Relaxed surfaces of C7Zr4Al2Be2 (P-3m1)

Miller indices refer to the conventional cell with roughly a = 3.3 Å, c = 19.0 Å. A slab's termination, or an adsorbate's site, needn't be the most stable one. Unless it was free, the lattice is the bulk crystal's, which may come from another functional.

A (0001) slab with Be4 beyond the crystal's formula (4 Al, 8 Be, 14 C and 8 Zr atoms), relaxed in r2SCAN:
34
Lattice="3.274 0 0 0 5.6708 0 0 0 35.189" pbc="T T F"
Be 0 1.786 7.557
Be 1.637 2.912 8.898
Be 1.637 0.743 8.954
Be 0 4.37 9.015
C 0 1.947 9.19
C 1.637 4.669 9.179
Al 0 1.899 11.195
Al 1.637 4.721 11.203
C 1.637 0.946 12.021
C 0 3.781 12.046
Zr 1.637 2.835 13.516
Zr 0 5.668 13.508
C 0 1.889 14.83
C 1.637 4.726 14.83
Zr 1.637 0.944 16.235
Zr 0 3.781 16.237
C 0 0 17.595
C 1.637 2.835 17.595
Zr 0 1.89 18.952
Zr 1.637 4.727 18.954
C 1.637 0.944 20.359
C 0 3.782 20.359
Zr 0 0.003 21.681
Zr 1.637 2.836 21.673
C 0 1.89 23.143
C 1.637 4.725 23.168
Al 1.637 0.95 23.986
Al 0 3.771 23.994
C 1.637 1.001 26.01
C 0 3.724 25.999
Be 0 1.301 26.174
Be 1.637 4.928 26.235
Be 1.637 2.759 26.291
Be 0 3.885 27.632

A (0001) slab (4 Al, 4 Be, 14 C and 8 Zr atoms), relaxed in r2SCAN:
30
Lattice="3.274 0 0 0 5.6708 0 0 0 32.8636" pbc="T T F"
Be 1.231 2.423 7.716
Be 0.37 4.201 7.777
C 2.841 2.579 8.057
C 2.03 4.051 8.112
Al 3.211 1.937 9.976
Al 1.712 4.702 10.012
C 1.611 0.947 10.797
C 0.037 3.793 10.954
Zr 0.02 0.006 12.314
Zr 1.647 2.849 12.324
C 0.014 1.894 13.668
C 1.648 4.741 13.661
Zr 1.653 0.955 15.051
Zr 0.014 3.792 15.059
C 0.013 0.008 16.424
C 1.65 2.848 16.418
Zr 0.016 1.901 17.791
Zr 1.651 4.735 17.783
C 1.651 0.962 19.175
C 0.011 3.786 19.181
Zr 0.01 0.007 20.518
Zr 1.657 2.85 20.528
C 1.674 4.734 21.888
C 3.248 1.909 22.045
Al 0.075 3.825 22.83
Al 1.574 0.919 22.866
C 0.393 4.476 24.73
C 1.204 0.277 24.785
Be 2.868 0.433 25.126
Be 2.007 4.325 25.065
